Relaxed structures: Fddd Sc2Te3(001) on Pn-3m Cu2O(110)

1 cell of Sc2Te3(001) on 2 of Cu2O(110), with [1-10] along [1-11]; the film is strained by +2.6% and +2.6% in the plane and −1.1% along its normal. The learned potential PET-MAD placed the film on the substrate, for up to three pairs of terminations. DFT then relaxed up to 6 Å on each side of the interface, with the rest of the substrate held and the rest of the film rigid, and the same atoms of each slab alone.

The interface (64 Cu, 32 O, 16 Sc and 24 Te atoms), relaxed in r2SCAN+rVV10:
136
Lattice="4.2398 5.996 0 -4.2398 5.996 0 0 0 60.48" pbc="T T F"
Cu 1.817 3.002 6.981
Cu 1.818 8.998 6.981
O 0.049 3.002 7.634
O 0.049 8.998 7.634
O -1.995 6.001 7.663
O 2.245 6.001 7.663
Cu -0.877 1.411 7.792
Cu -0.875 4.595 7.796
Cu -0.877 7.407 7.792
Cu -0.875 10.591 7.796
Cu -3.097 6.001 9.11
Cu 1.143 6.001 9.11
Cu 0.923 2.997 9.296
Cu 0.923 8.993 9.296
Cu -0.996 4.486 10.648
O -4.189 6.001 10.61
O 0.05 6.001 10.61
Cu -0.996 10.482 10.648
Cu -1 1.518 10.653
O -2.087 3.004 10.676
Cu -1 7.514 10.653
O -2.087 9 10.676
Cu 1.06 2.998 12.132
Cu -3.18 5.996 12.132
Cu 1.06 5.996 12.132
Cu 1.06 8.994 12.132
Cu -1.06 1.499 13.631
O 0 2.998 13.631
Cu -1.06 4.497 13.631
Cu 3.18 4.497 13.631
O -2.12 5.996 13.631
O 2.12 5.996 13.631
Cu -1.06 7.495 13.631
O 0 8.994 13.631
Cu 1.06 2.998 15.13
Cu -3.18 5.996 15.13
Cu 1.06 5.996 15.13
Cu 1.06 8.994 15.13
O 0 0 16.629
Cu -1.06 1.499 16.629
O -2.12 2.998 16.629
O 2.12 2.998 16.629
Cu -1.06 4.497 16.629
Cu 3.18 4.497 16.629
O 0 5.996 16.629
Cu -1.06 7.495 16.629
Cu 1.06 2.998 18.128
Cu -3.18 5.996 18.128
Cu 1.06 5.996 18.128
Cu 1.06 8.994 18.128
Cu -1.06 1.499 19.627
O 0 2.998 19.627
Cu -1.06 4.497 19.627
Cu 3.18 4.497 19.627
O -2.12 5.996 19.627
O 2.12 5.996 19.627
Cu -1.06 7.495 19.627
O 0 8.994 19.627
Cu 1.06 2.998 21.126
Cu -3.18 5.996 21.126
Cu 1.06 5.996 21.126
Cu 1.06 8.994 21.126
O 0 0 22.625
Cu -1.06 1.499 22.625
O -2.12 2.998 22.625
O 2.12 2.998 22.625
Cu -1.06 4.497 22.625
Cu 3.18 4.497 22.625
O 0 5.996 22.625
Cu -1.06 7.495 22.625
Cu 1.06 2.998 24.124
Cu -3.18 5.996 24.124
Cu 1.06 5.996 24.124
Cu 1.06 8.994 24.124
O -2.038 5.927 25.546
O 2.198 6.065 25.547
Cu -0.959 1.558 25.589
Cu -0.956 4.438 25.59
Cu 3.197 4.527 25.562
Cu -1.041 7.466 25.563
O -0.032 8.995 25.594
O 0.178 2.997 25.747
Cu 0.97 5.938 26.908
Cu -3.272 6.051 26.901
Cu 0.818 8.992 27.226
Cu 1.022 2.995 27.417
O -0.312 5.859 28.214
O 3.92 6.126 28.2
Cu 2.915 4.543 28.347
Cu -1.321 7.437 28.344
Cu -1.434 4.383 28.42
Cu 2.803 7.602 28.418
O 1.689 8.991 28.814
O 2.046 2.989 29.013
Cu -3.282 5.865 29.567
Cu 0.96 6.135 29.584
Sc -1.748 8.96 30.966
Te 2.703 5.898 31.255
Te -1.555 6.022 31.258
Te 0.484 8.98 32.977
Te 0.509 2.96 33.072
Sc -3.665 5.97 33.216
Sc 0.574 5.985 33.201
Sc -1.559 8.967 35.096
Te 2.672 5.91 35.196
Te -1.556 6.027 35.194
Te 0.58 3.005 37.193
Sc 0.557 5.966 37.204
Te 0.529 8.932 37.193
Sc -1.564 2.97 39.209
Te -1.546 5.961 39.214
Te 2.663 5.973 39.213
Sc -1.567 8.964 39.221
Te 0.531 3.008 41.239
Sc 0.559 5.97 41.224
Te 0.578 8.929 41.238
Sc -1.561 2.969 43.321
Te -1.538 5.929 43.311
Te 2.649 6.007 43.308
Te 0.545 2.972 45.331
Sc -3.685 5.964 45.323
Sc 0.557 5.967 45.342
Te 0.572 8.96 45.332
Sc -1.563 2.966 47.34
Te -1.592 5.932 47.354
Te 2.7 6.001 47.355
Sc -3.683 5.968 49.346
Te 0.522 2.91 49.432
Te 0.591 9.027 49.435
Te -1.473 5.986 51.321
Te 2.59 5.951 51.322
Sc -1.564 2.972 51.53
Sc -1.562 8.97 51.52
Sc -3.684 5.974 52.999
Te 0.57 2.758 53.527
Te 0.544 9.184 53.524

The strained slab of Fddd Sc2Te3(001) alone (16 Sc and 24 Te atoms), relaxed in r2SCAN+rVV10:
40
Lattice="4.2398 5.996 0 -4.2398 5.996 0 0 0 35.84" pbc="T T F"
Te 2.694 5.738 6.683
Te -1.57 6.188 6.682
Sc -1.558 8.961 7.159
Sc -3.677 5.963 8.679
Sc 0.562 5.963 8.676
Te 0.477 2.948 8.849
Te 0.646 8.976 8.851
Te 2.649 5.903 10.763
Te -1.527 6.019 10.762
Sc -1.559 8.96 10.845
Te 0.584 2.997 12.839
Sc 0.561 5.959 12.85
Te 0.533 8.925 12.839
Sc -1.56 2.962 14.855
Te -1.542 5.954 14.86
Te 2.667 5.965 14.859
Sc -1.563 8.957 14.867
Te 0.535 3.001 16.885
Sc 0.563 5.962 16.87
Te 0.582 8.921 16.884
Sc -1.557 2.962 18.967
Te -1.534 5.921 18.956
Te 2.653 6 18.954
Te 0.549 2.965 20.976
Sc -3.681 5.957 20.969
Sc 0.561 5.96 20.987
Te 0.576 8.953 20.978
Sc -1.559 2.958 22.986
Te -1.588 5.925 23
Te 2.704 5.993 23
Sc -3.679 5.961 24.992
Te 0.526 2.903 25.078
Te 0.595 9.02 25.08
Te 2.594 5.944 26.968
Te -1.469 5.979 26.967
Sc -1.56 2.965 27.176
Sc -1.558 8.963 27.166
Sc -3.68 5.967 28.644
Te 0.574 2.751 29.172
Te 0.548 9.177 29.17
